Relaxed crystal structures

CdZnTeS (R3m), relaxed in r2SCAN+rVV10:
{"group": "R3m", "cell": {"a": 4.227, "c": 20.553}, "sites": [["Cd", "3a", 0, 0, 0], ["Zn", "3a", 0, 0, 0.4844], ["Te", "3a", 0, 0, 0.8631], ["S", "3a", 0, 0, 0.3717]]}

HgZnTeS (R3m), relaxed in r2SCAN+rVV10:
{"group": "R3m", "cell": {"a": 4.241, "c": 20.575}, "sites": [["Hg", "3a", 0, 0, 0], ["Zn", "3a", 0, 0, 0.4868], ["Te", "3a", 0, 0, 0.8645], ["S", "3a", 0, 0, 0.3749]]}

CuAlSeS (Pmm2), relaxed in r2SCAN+rVV10:
{"group": "Pmm2", "cell": {"a": 3.761, "b": 3.833, "c": 5.457}, "sites": [["Cu", "1a", 0, 0, 0], ["Al", "1d", 0.5, 0.5, 0.4607], ["S", "1b", 0, 0.5, 0.2219], ["Se", "1c", 0.5, 0, 0.7222]]}

LiAlSeS (Pmm2), relaxed in r2SCAN+rVV10:
{"group": "Pmm2", "cell": {"a": 3.737, "b": 3.829, "c": 5.842}, "sites": [["Li", "1a", 0, 0, 0], ["Al", "1d", 0.5, 0.5, 0.4739], ["S", "1b", 0, 0.5, 0.2485], ["Se", "1c", 0.5, 0, 0.7178]]}

AgAlSeS (Pmm2), relaxed in r2SCAN+rVV10:
{"group": "Pmm2", "cell": {"a": 3.759, "b": 3.884, "c": 6.172}, "sites": [["Ag", "1a", 0, 0, 0], ["Al", "1d", 0.5, 0.5, 0.4715], ["S", "1b", 0, 0.5, 0.2617], ["Se", "1c", 0.5, 0, 0.6978]]}
